Relaxed structures: Pmc21 InGaN2(100) [wurtzite (11-20)] on I-42d CuGaS2(101)

2 cells of InGaN2(100) on 2 of CuGaS2(101), with [001] along [010]; the film is strained by +0.3% and −2.6% in the plane and +0.9% along its normal. The learned potential PET-MAD placed the film on the substrate, for up to three pairs of terminations. DFT then relaxed up to 6 Å on each side of the interface, with the rest of the substrate held and the rest of the film rigid, and the same atoms of each slab alone.

The interface (20 Cu, 48 Ga, 28 In, 56 N and 40 S atoms), relaxed in r2SCAN+rVV10:
192
Lattice="5.3055 0 0 0 11.7306 0 0 0 60.48" pbc="T T F"
S 3.98 5.031 7.232
S 1.327 10.896 7.232
S 1.266 2.735 8.219
S 3.919 8.601 8.219
Ga 2.272 0.771 8.357
Ga 4.925 6.636 8.357
Ga 2.645 4.394 8.911
Ga 5.298 10.259 8.911
S 4.054 0.371 9.64
S 1.401 6.236 9.64
Cu 0.099 2.175 10.1
Cu 2.752 8.04 10.1
S 3.967 3.873 10.742
S 1.314 9.738 10.742
Cu 5.272 5.646 11.323
Cu 2.62 11.511 11.323
S 1.327 1.569 11.934
S 3.98 7.435 11.934
Ga 2.653 3.332 12.524
Ga 0 9.197 12.524
S 1.324 5.098 13.115
S 3.977 10.964 13.115
Ga 0 0.999 13.707
Ga 2.653 6.865 13.707
S 3.979 2.767 14.3
S 1.326 8.632 14.3
Cu 0 4.532 14.89
Cu 2.653 10.397 14.89
S 1.329 0.433 15.481
S 3.982 6.298 15.481
Cu 2.653 2.199 16.073
Cu 0 8.065 16.073
S 1.326 3.964 16.662
S 3.979 9.83 16.662
Ga 2.653 5.732 17.256
Ga 0 11.597 17.256
S 3.977 1.633 17.847
S 1.324 7.498 17.847
Ga 0 3.399 18.439
Ga 2.653 9.264 18.439
S 3.979 5.166 19.032
S 1.326 11.032 19.032
Cu 2.653 1.066 19.622
Cu 0 6.931 19.622
S 1.329 2.832 20.213
S 3.982 8.698 20.213
Cu 2.653 4.599 20.805
Cu 0 10.464 20.805
S 3.979 0.499 21.394
S 1.326 6.364 21.394
Ga 0 2.266 21.988
Ga 2.653 8.131 21.988
S 3.977 4.032 22.579
S 1.324 9.898 22.579
Ga 0 5.798 23.17
Ga 2.653 11.664 23.17
S 1.326 1.701 23.764
S 3.979 7.566 23.764
Cu 2.653 3.466 24.353
Cu 0 9.331 24.353
S 1.343 5.245 24.886
S 3.969 11.104 24.982
Cu 2.649 7.001 25.535
Cu 0.126 1.045 25.641
S 4.027 2.817 26.024
S 1.345 8.77 26.12
Ga 5.278 4.632 26.606
Ga 2.646 10.535 26.769
S 3.965 6.385 27.294
S 1.321 0.541 27.567
Ga 2.676 2.433 27.813
Ga 0.082 8.049 27.885
S 1.451 4.246 28.213
S 4.104 9.938 28.471
Cu 5.155 0.238 29.43
Cu 3.464 6.263 29.507
S 1.385 7.288 29.606
S 3.85 2.182 29.736
Cu 2.51 9.188 29.774
Cu 0.443 3.234 29.978
N 4.237 5.695 31.2
N 1.603 4.065 31.33
Ga 3.495 3.94 31.403
Ga 0.827 5.799 31.396
N 4.588 11.543 31.385
N 1.908 9.947 31.475
Ga 3.75 9.945 31.748
Ga 1.097 11.593 31.69
In 3.611 6.731 32.95
In 3.732 1.005 32.971
In 0.97 3.016 33.03
In 1.054 8.761 33.026
N 4.12 3.085 33.082
N 1.457 6.684 33.051
N 1.587 0.945 33.158
N 4.219 8.806 33.174
N 4.331 5.742 34.713
N 1.72 9.896 34.726
N 4.371 11.607 34.703
N 1.687 4.048 34.753
Ga 3.607 3.956 34.762
Ga 0.951 5.822 34.752
Ga 3.643 9.816 34.787
Ga 0.994 11.682 34.776
N 1.494 0.867 36.422
In 3.649 0.938 36.424
In 0.996 2.962 36.422
N 4.147 3.033 36.424
N 1.494 6.733 36.422
In 3.649 6.803 36.424
In 0.996 8.828 36.422
N 4.147 8.898 36.424
Ga 3.63 3.936 38.109
N 1.707 4.041 38.108
N 4.359 5.725 38.11
Ga 0.976 5.829 38.109
Ga 3.63 9.801 38.109
N 1.707 9.906 38.108
N 4.359 11.59 38.11
Ga 0.976 11.695 38.109
N 1.494 0.867 39.794
In 3.649 0.938 39.796
In 0.996 2.962 39.794
N 4.147 3.033 39.795
N 1.494 6.733 39.794
In 3.649 6.803 39.796
In 0.996 8.828 39.794
N 4.147 8.898 39.795
Ga 3.63 3.936 41.481
N 1.707 4.041 41.48
N 4.359 5.725 41.482
Ga 0.976 5.829 41.48
Ga 3.63 9.801 41.481
N 1.707 9.906 41.48
N 4.359 11.59 41.482
Ga 0.976 11.695 41.48
N 1.494 0.867 43.166
In 3.649 0.938 43.167
In 0.996 2.962 43.166
N 4.147 3.033 43.167
N 1.494 6.733 43.166
In 3.649 6.803 43.167
In 0.996 8.828 43.166
N 4.147 8.898 43.167
Ga 3.63 3.936 44.853
N 1.707 4.041 44.852
N 4.359 5.725 44.853
Ga 0.976 5.829 44.852
Ga 3.63 9.801 44.853
N 1.707 9.906 44.852
N 4.359 11.59 44.853
Ga 0.976 11.695 44.852
N 1.494 0.867 46.538
In 3.649 0.938 46.539
In 0.996 2.962 46.538
N 4.147 3.033 46.539
N 1.494 6.733 46.538
In 3.649 6.803 46.539
In 0.996 8.828 46.538
N 4.147 8.898 46.539
Ga 3.63 3.936 48.224
N 1.707 4.041 48.224
N 4.359 5.725 48.225
Ga 0.976 5.829 48.224
Ga 3.63 9.801 48.224
N 1.707 9.906 48.224
N 4.359 11.59 48.225
Ga 0.976 11.695 48.224
N 1.487 0.868 49.898
In 3.645 0.93 49.903
In 0.992 2.969 49.902
N 4.139 3.032 49.899
N 1.487 6.733 49.898
In 3.645 6.795 49.903
In 0.992 8.835 49.902
N 4.139 8.898 49.899
Ga 3.636 3.925 51.608
N 1.712 4.056 51.615
N 4.366 5.712 51.617
Ga 0.983 5.842 51.609
Ga 3.636 9.79 51.608
N 1.712 9.921 51.615
N 4.366 11.577 51.617
Ga 0.983 11.708 51.609
In 3.551 1.039 53.158
In 0.896 2.862 53.155
In 3.551 6.904 53.158
In 0.896 8.727 53.155
N 1.492 0.857 53.255
N 4.144 3.045 53.255
N 1.492 6.723 53.255
N 4.144 8.91 53.255

The strained slab of Pmc21 InGaN2(100) [wurtzite (11-20)] alone (28 Ga, 28 In and 56 N atoms), relaxed in r2SCAN+rVV10:
112
Lattice="5.3055 0 0 0 11.7306 0 0 0 35.84" pbc="T T F"
N 1.735 9.865 6.95
N 1.735 3.999 6.95
N 4.388 5.764 6.951
N 4.387 11.63 6.95
Ga 3.527 4.166 7.289
Ga 0.874 5.598 7.288
Ga 3.527 10.031 7.288
Ga 0.874 11.463 7.288
In 3.651 0.973 8.621
In 0.998 2.926 8.621
In 3.651 6.838 8.621
In 0.998 8.791 8.621
N 1.504 0.854 8.734
N 4.157 3.045 8.735
N 1.504 6.719 8.734
N 4.157 8.91 8.734
N 1.685 4.019 10.359
Ga 3.611 3.959 10.409
N 4.338 5.746 10.361
Ga 0.959 5.806 10.409
Ga 3.612 9.824 10.409
N 1.685 9.884 10.359
N 4.338 11.612 10.361
Ga 0.959 11.671 10.409
N 1.48 0.868 12.059
In 3.634 0.938 12.06
In 0.982 2.962 12.059
N 4.133 3.033 12.06
N 1.48 6.733 12.059
In 3.634 6.803 12.06
In 0.982 8.828 12.059
N 4.133 8.898 12.06
Ga 3.616 3.936 13.745
N 1.692 4.041 13.745
N 4.345 5.725 13.746
Ga 0.962 5.83 13.745
Ga 3.616 9.801 13.745
N 1.692 9.906 13.745
N 4.345 11.59 13.746
Ga 0.962 11.695 13.745
N 1.48 0.868 15.431
In 3.634 0.938 15.432
In 0.982 2.962 15.431
N 4.133 3.033 15.432
N 1.48 6.733 15.431
In 3.634 6.803 15.432
In 0.982 8.828 15.431
N 4.133 8.898 15.432
Ga 3.616 3.936 17.117
N 1.692 4.041 17.117
N 4.345 5.725 17.118
Ga 0.962 5.83 17.117
Ga 3.616 9.801 17.117
N 1.692 9.906 17.117
N 4.345 11.59 17.118
Ga 0.962 11.695 17.117
N 1.48 0.868 18.802
In 3.634 0.938 18.804
In 0.982 2.962 18.803
N 4.133 3.033 18.804
N 1.48 6.733 18.802
In 3.634 6.803 18.804
In 0.982 8.828 18.803
N 4.133 8.898 18.804
Ga 3.616 3.936 20.489
N 1.692 4.041 20.489
N 4.345 5.725 20.49
Ga 0.962 5.83 20.489
Ga 3.616 9.801 20.489
N 1.692 9.906 20.489
N 4.345 11.59 20.49
Ga 0.962 11.695 20.489
N 1.48 0.868 22.174
In 3.634 0.938 22.176
In 0.982 2.962 22.175
N 4.133 3.033 22.176
N 1.48 6.733 22.174
In 3.634 6.803 22.176
In 0.982 8.828 22.175
N 4.133 8.898 22.176
Ga 3.616 3.936 23.861
N 1.692 4.041 23.861
N 4.345 5.725 23.862
Ga 0.962 5.83 23.861
Ga 3.616 9.801 23.861
N 1.692 9.906 23.861
N 4.345 11.59 23.862
Ga 0.962 11.695 23.861
N 1.472 0.868 25.535
In 3.63 0.93 25.54
In 0.978 2.97 25.538
N 4.125 3.032 25.536
N 1.472 6.733 25.535
In 3.63 6.795 25.54
In 0.978 8.835 25.538
N 4.125 8.898 25.536
Ga 3.622 3.925 27.245
Ga 0.969 5.843 27.246
Ga 3.622 9.79 27.245
Ga 0.969 11.708 27.246
N 1.698 4.056 27.252
N 4.352 5.712 27.253
N 1.698 9.921 27.252
N 4.352 11.577 27.253
In 3.537 1.039 28.794
In 0.882 2.862 28.791
In 3.537 6.904 28.794
In 0.882 8.727 28.791
N 1.478 0.857 28.892
N 4.129 3.045 28.891
N 1.478 6.723 28.892
N 4.129 8.91 28.891

The interface (20 Cu, 48 Ga, 28 In, 56 N and 40 S atoms), relaxed in r2SCAN+rVV10:
192
Lattice="5.3055 0 0 0 11.7306 0 0 0 60.48" pbc="T T F"
S 3.98 5.031 6.947
S 1.327 10.896 6.947
S 1.266 2.735 7.934
S 3.919 8.601 7.934
Ga 2.272 0.771 8.072
Ga 4.925 6.636 8.072
Ga 2.645 4.394 8.626
Ga 5.298 10.259 8.626
S 4.054 0.371 9.355
S 1.401 6.236 9.355
Cu 0.099 2.175 9.815
Cu 2.752 8.04 9.815
S 3.967 3.873 10.457
S 1.314 9.738 10.457
Cu 5.272 5.646 11.037
Cu 2.62 11.511 11.037
S 1.327 1.569 11.649
S 3.98 7.435 11.649
Ga 2.653 3.332 12.239
Ga 0 9.197 12.239
S 1.324 5.098 12.83
S 3.977 10.964 12.83
Ga 0 0.999 13.421
Ga 2.653 6.865 13.421
S 3.979 2.767 14.015
S 1.326 8.632 14.015
Cu 0 4.532 14.604
Cu 2.653 10.397 14.604
S 1.329 0.433 15.196
S 3.982 6.298 15.196
Cu 2.653 2.199 15.788
Cu 0 8.065 15.788
S 1.326 3.964 16.377
S 3.979 9.83 16.377
Ga 2.653 5.732 16.97
Ga 0 11.597 16.97
S 3.977 1.633 17.562
S 1.324 7.498 17.562
Ga 0 3.399 18.153
Ga 2.653 9.264 18.153
S 3.979 5.166 18.747
S 1.326 11.032 18.747
Cu 2.653 1.066 19.336
Cu 0 6.931 19.336
S 1.329 2.832 19.928
S 3.982 8.698 19.928
Cu 2.653 4.599 20.519
Cu 0 10.464 20.519
S 3.979 0.499 21.109
S 1.326 6.364 21.109
Ga 0 2.266 21.702
Ga 2.653 8.131 21.702
S 3.977 4.032 22.294
S 1.324 9.898 22.294
Ga 0 5.798 22.885
Ga 2.653 11.664 22.885
S 1.326 1.701 23.479
S 3.979 7.566 23.479
Cu 2.653 3.466 24.068
Cu 0 9.331 24.068
S 4.011 11.11 24.627
S 1.325 5.225 24.693
Cu 5.288 1.158 25.261
Cu 2.71 6.946 25.297
S 1.363 8.751 25.748
S 3.993 2.939 25.854
Ga 2.662 10.508 26.362
Ga 0.049 4.651 26.526
S 1.409 0.597 26.941
S 4.047 6.447 27.081
Ga 0.097 8.266 27.568
Ga 2.698 2.386 27.651
S 3.92 9.892 28.147
Cu 5.006 0.088 28.185
S 1.33 4.084 28.366
Cu 2.38 6.081 28.517
S 3.865 1.59 29.426
S 1.159 7.731 29.455
Cu 2.839 8.972 30.113
Cu 0.404 1.013 30.385
In 3.3 0.063 31.526
In 0.634 9.644 31.492
In 0.601 3.864 31.581
N 3.819 9.702 31.583
N 1.199 0.004 31.705
N 3.826 3.823 31.653
In 3.269 5.826 31.665
N 1.204 5.84 31.775
N 4.022 1.109 33.225
N 1.381 2.74 33.232
N 4.039 7.026 33.236
N 1.365 8.652 33.22
Ga 0.638 0.977 33.323
Ga 3.304 2.918 33.258
Ga 0.655 6.842 33.284
Ga 3.288 8.793 33.261
In 3.3 0.049 34.937
In 0.66 3.872 34.917
In 3.308 5.913 34.933
In 0.646 9.719 34.925
N 3.795 9.682 34.948
N 1.146 0.084 34.983
N 3.805 3.81 34.966
N 1.153 5.971 34.992
Ga 0.625 1.017 36.627
N 4.006 1.122 36.626
N 1.353 2.806 36.628
Ga 3.276 2.91 36.627
Ga 0.625 6.882 36.627
N 4.006 6.987 36.626
N 1.353 8.671 36.628
Ga 3.276 8.776 36.627
In 3.296 0.043 38.312
N 1.142 0.114 38.313
N 3.794 3.814 38.312
In 0.643 3.884 38.313
In 3.296 5.909 38.312
N 1.142 5.979 38.313
In 0.643 9.749 38.313
N 3.794 9.679 38.312
Ga 0.625 1.017 39.999
N 4.006 1.122 39.998
N 1.353 2.806 39.999
Ga 3.276 2.91 39.998
Ga 0.625 6.882 39.999
N 4.006 6.987 39.998
N 1.353 8.671 39.999
Ga 3.276 8.776 39.998
In 3.296 0.043 41.684
N 1.142 0.114 41.685
N 3.794 3.814 41.684
In 0.643 3.884 41.685
In 3.296 5.909 41.684
N 1.142 5.979 41.685
In 0.643 9.749 41.685
N 3.794 9.679 41.684
Ga 0.625 1.017 43.37
N 4.006 1.122 43.37
N 1.353 2.806 43.371
Ga 3.276 2.91 43.37
Ga 0.625 6.882 43.37
N 4.006 6.987 43.37
N 1.353 8.671 43.371
Ga 3.276 8.776 43.37
In 3.296 0.043 45.056
N 1.142 0.114 45.057
N 3.794 3.814 45.056
In 0.643 3.884 45.057
In 3.296 5.909 45.056
N 1.142 5.979 45.057
In 0.643 9.749 45.057
N 3.794 9.679 45.056
Ga 0.625 1.017 46.742
N 4.006 1.122 46.742
N 1.353 2.806 46.743
Ga 3.276 2.91 46.742
Ga 0.625 6.882 46.742
N 4.006 6.987 46.742
N 1.353 8.671 46.743
Ga 3.276 8.776 46.742
In 3.296 0.043 48.428
N 1.142 0.114 48.429
N 3.794 3.814 48.428
In 0.643 3.884 48.429
In 3.296 5.909 48.428
N 1.142 5.979 48.429
In 0.643 9.749 48.429
N 3.794 9.679 48.428
Ga 0.623 1.039 50.076
N 4.002 1.101 50.129
N 1.349 2.828 50.131
Ga 3.275 2.89 50.077
Ga 0.623 6.905 50.076
N 4.002 6.966 50.129
N 1.349 8.694 50.131
Ga 3.275 8.756 50.077
N 1.166 0.129 51.758
N 3.82 3.801 51.76
N 1.166 5.994 51.758
N 3.82 9.667 51.76
In 3.316 0.009 51.866
In 0.664 3.921 51.868
In 3.316 5.875 51.866
In 0.664 9.786 51.868
Ga 0.547 1.246 53.2
Ga 3.2 2.679 53.203
Ga 0.547 7.112 53.2
Ga 3.2 8.545 53.203
N 4.059 1.079 53.539
N 1.408 2.845 53.54
N 4.059 6.945 53.539
N 1.408 8.71 53.54

The strained slab of Pmc21 InGaN2(100) [wurtzite (11-20)] alone (28 Ga, 28 In and 56 N atoms), relaxed in r2SCAN+rVV10:
112
Lattice="5.3055 0 0 0 11.7306 0 0 0 35.84" pbc="T T F"
N 1.151 0.114 6.963
N 3.804 3.819 6.961
In 0.57 3.967 7.023
In 3.223 5.831 7.024
N 1.152 5.979 6.963
N 3.804 9.684 6.961
In 0.569 9.832 7.024
In 3.222 11.696 7.024
Ga 0.647 1.006 8.6
N 4.028 1.143 8.586
N 1.376 2.792 8.586
Ga 3.3 2.928 8.599
Ga 0.647 6.871 8.6
N 4.029 7.008 8.586
N 1.376 8.657 8.586
Ga 3.3 8.793 8.6
N 1.151 0.116 10.314
In 3.309 0.056 10.294
N 3.804 3.819 10.313
In 0.656 3.879 10.294
In 3.309 5.921 10.294
N 1.152 5.982 10.314
In 0.656 9.744 10.294
N 3.804 9.684 10.313
Ga 0.636 1.022 11.979
N 4.018 1.127 11.979
N 1.365 2.81 11.98
Ga 3.288 2.915 11.979
Ga 0.636 6.887 11.979
N 4.018 6.992 11.979
N 1.365 8.676 11.98
Ga 3.288 8.78 11.979
In 3.308 0.048 13.665
N 1.154 0.118 13.666
N 3.806 3.818 13.665
In 0.655 3.889 13.666
In 3.308 5.913 13.665
N 1.154 5.984 13.666
N 3.806 9.684 13.665
In 0.655 9.754 13.666
Ga 0.636 1.022 15.351
N 4.018 1.127 15.351
N 1.365 2.81 15.352
Ga 3.288 2.915 15.351
Ga 0.636 6.887 15.351
N 4.018 6.992 15.351
N 1.365 8.676 15.352
Ga 3.288 8.78 15.351
In 3.308 0.048 17.037
N 1.154 0.118 17.038
N 3.806 3.818 17.036
In 0.655 3.889 17.038
In 3.308 5.913 17.037
N 1.154 5.984 17.038
N 3.806 9.684 17.036
In 0.655 9.754 17.038
Ga 0.636 1.022 18.723
N 4.018 1.127 18.723
N 1.365 2.81 18.724
Ga 3.288 2.915 18.723
Ga 0.636 6.887 18.723
N 4.018 6.992 18.723
N 1.365 8.676 18.724
Ga 3.288 8.78 18.723
In 3.308 0.048 20.409
N 1.154 0.118 20.41
N 3.806 3.818 20.408
In 0.655 3.889 20.41
In 3.308 5.913 20.409
N 1.154 5.984 20.41
N 3.806 9.684 20.408
In 0.655 9.754 20.41
Ga 0.636 1.022 22.095
N 4.018 1.127 22.095
N 1.365 2.81 22.096
Ga 3.288 2.915 22.095
Ga 0.636 6.887 22.095
N 4.018 6.992 22.095
N 1.365 8.676 22.096
Ga 3.288 8.78 22.095
In 3.308 0.048 23.78
N 1.154 0.118 23.782
N 3.806 3.818 23.78
In 0.655 3.889 23.782
In 3.308 5.913 23.78
N 1.154 5.984 23.782
N 3.806 9.684 23.78
In 0.655 9.754 23.782
Ga 0.634 1.044 25.429
Ga 3.287 2.895 25.43
Ga 0.634 6.909 25.429
Ga 3.287 8.76 25.43
N 4.014 1.105 25.482
N 1.361 2.833 25.484
N 4.014 6.971 25.482
N 1.361 8.698 25.484
N 1.178 0.134 27.11
N 3.832 3.806 27.113
N 1.178 5.999 27.11
N 3.832 9.671 27.113
In 3.328 0.014 27.219
In 0.676 3.925 27.22
In 3.328 5.879 27.219
In 0.676 9.791 27.22
Ga 0.559 1.251 28.553
Ga 3.212 2.684 28.555
Ga 0.559 7.116 28.553
Ga 3.212 8.549 28.555
N 4.071 1.084 28.892
N 1.42 2.85 28.892
N 4.071 6.949 28.892
N 1.42 8.715 28.892

The interface (20 Cu, 48 Ga, 28 In, 56 N and 40 S atoms), relaxed in r2SCAN+rVV10:
192
Lattice="5.3055 0 0 0 11.7306 0 0 0 60.48" pbc="T T F"
S 3.659 1.563 7.245
S 1.006 7.428 7.245
Cu 5.232 0.267 7.799
Cu 2.58 6.132 7.799
Cu 5.001 2.854 8.451
Cu 2.348 8.719 8.451
S 4.074 4.95 8.751
S 1.421 10.816 8.751
Ga 2.738 0.956 9.202
Ga 0.085 6.821 9.202
S 1.361 2.685 9.907
S 4.013 8.55 9.907
Ga 2.645 4.486 10.497
Ga 5.298 10.351 10.497
S 3.971 0.38 11.081
S 1.318 6.245 11.081
Cu 0.001 2.138 11.659
Cu 2.654 8.004 11.659
S 3.982 3.899 12.258
S 1.329 9.764 12.258
Cu 0 5.665 12.849
Cu 2.653 11.53 12.849
S 1.326 1.565 13.439
S 3.979 7.43 13.439
Ga 2.653 3.332 14.032
Ga 0 9.197 14.032
S 1.324 5.098 14.624
S 3.977 10.964 14.624
Ga 0 0.999 15.215
Ga 2.653 6.865 15.215
S 3.979 2.767 15.809
S 1.326 8.632 15.809
Cu 0 4.532 16.398
Cu 2.653 10.397 16.398
S 1.329 0.433 16.99
S 3.982 6.298 16.99
Cu 2.653 2.199 17.581
Cu 0 8.065 17.581
S 1.326 3.964 18.171
S 3.979 9.83 18.171
Ga 2.653 5.732 18.764
Ga 0 11.597 18.764
S 3.977 1.633 19.356
S 1.324 7.498 19.356
Ga 0 3.399 19.947
Ga 2.653 9.264 19.947
S 3.979 5.166 20.541
S 1.326 11.032 20.541
Cu 2.653 1.066 21.13
Cu 0 6.931 21.13
S 1.329 2.832 21.722
S 3.982 8.698 21.722
Cu 2.653 4.599 22.313
Cu 0 10.464 22.313
S 3.979 0.499 22.902
S 1.326 6.364 22.902
Ga 0 2.266 23.496
Ga 2.653 8.131 23.496
S 3.977 4.032 24.087
S 1.324 9.898 24.087
Ga 0.012 5.79 24.652
Ga 2.638 11.673 24.697
S 4.019 7.588 25.203
S 1.302 1.693 25.34
Cu 5.29 9.364 25.844
Cu 2.746 3.403 25.949
S 1.32 5.161 26.376
S 4.021 11.141 26.459
Cu 2.589 6.976 26.851
Cu 5.281 1.187 27.198
S 1.427 8.807 27.511
S 3.868 2.85 27.919
Ga 5.128 4.786 28.116
Ga 2.802 10.446 28.238
S 4.092 6.667 28.523
S 1.317 0.376 28.94
Ga 0.384 8.102 29.372
Ga 2.052 2.523 29.52
S 1.46 4.719 29.683
S 4.1 9.671 29.971
N 1.33 7.82 31.07
Ga 0.746 0.392 31.422
N 4.21 0.504 31.362
N 1.653 2.111 31.4
N 4.074 6.243 31.445
Ga 3.247 7.906 31.36
Ga 0.602 6.061 31.518
Ga 3.455 2.033 31.91
In 0.671 8.945 32.864
In 3.424 10.972 32.909
In 0.789 3.193 33.05
N 3.814 8.886 33.031
N 1.258 11.047 32.967
In 3.365 5.23 33.075
N 1.232 5.255 33.153
N 3.965 3.175 33.275
Ga 0.709 0.231 34.699
N 4.086 0.318 34.686
N 1.447 2.023 34.711
N 1.394 7.972 34.653
Ga 3.329 8.043 34.73
Ga 3.371 2.102 34.825
Ga 0.675 6.183 34.781
N 4.07 6.275 34.789
In 0.719 3.128 36.413
N 3.87 3.058 36.411
N 1.217 5.223 36.413
In 3.371 5.152 36.412
N 3.87 8.923 36.411
In 0.719 8.993 36.413
In 3.371 11.018 36.412
N 1.217 11.088 36.413
Ga 0.7 0.261 38.098
N 4.082 0.366 38.098
N 1.429 2.049 38.099
Ga 3.351 2.154 38.098
Ga 0.7 6.126 38.098
N 4.082 6.231 38.098
N 1.429 7.915 38.099
Ga 3.351 8.02 38.098
In 0.719 3.128 39.785
N 3.87 3.058 39.783
N 1.217 5.223 39.785
In 3.371 5.152 39.784
N 3.87 8.923 39.783
In 0.719 8.993 39.785
In 3.371 11.018 39.784
N 1.217 11.088 39.785
Ga 0.7 0.261 41.47
N 4.082 0.366 41.47
N 1.429 2.049 41.471
Ga 3.351 2.154 41.47
Ga 0.7 6.126 41.47
N 4.082 6.231 41.47
N 1.429 7.915 41.471
Ga 3.351 8.02 41.47
In 0.719 3.128 43.157
N 3.87 3.058 43.155
N 1.217 5.223 43.157
In 3.371 5.152 43.156
N 3.87 8.923 43.155
In 0.719 8.993 43.157
In 3.371 11.018 43.156
N 1.217 11.088 43.157
Ga 0.7 0.261 44.842
N 4.082 0.366 44.842
N 1.429 2.049 44.843
Ga 3.351 2.154 44.842
Ga 0.7 6.126 44.842
N 4.082 6.231 44.842
N 1.429 7.915 44.843
Ga 3.351 8.02 44.842
In 0.719 3.128 46.529
N 3.87 3.058 46.527
N 1.217 5.223 46.529
In 3.371 5.152 46.527
N 3.87 8.923 46.527
In 0.719 8.993 46.529
In 3.371 11.018 46.527
N 1.217 11.088 46.529
Ga 0.7 0.261 48.214
N 4.082 0.366 48.213
N 1.429 2.049 48.215
Ga 3.351 2.154 48.214
Ga 0.7 6.126 48.214
N 4.082 6.231 48.213
N 1.429 7.915 48.215
Ga 3.351 8.02 48.214
In 0.715 3.12 49.893
N 3.862 3.058 49.887
N 1.209 5.222 49.889
In 3.368 5.16 49.891
N 3.862 8.923 49.887
In 0.715 8.985 49.893
In 3.368 11.025 49.891
N 1.209 11.088 49.889
Ga 0.706 0.25 51.598
N 4.088 0.38 51.604
N 1.436 2.036 51.606
Ga 3.359 2.167 51.598
Ga 0.706 6.115 51.598
N 4.088 6.246 51.604
N 1.436 7.902 51.606
Ga 3.359 8.033 51.598
In 0.621 3.229 53.147
In 3.272 5.052 53.144
In 0.621 9.094 53.147
In 3.272 10.917 53.144
N 3.867 3.047 53.244
N 1.214 5.235 53.244
N 3.867 8.913 53.244
N 1.214 11.1 53.244
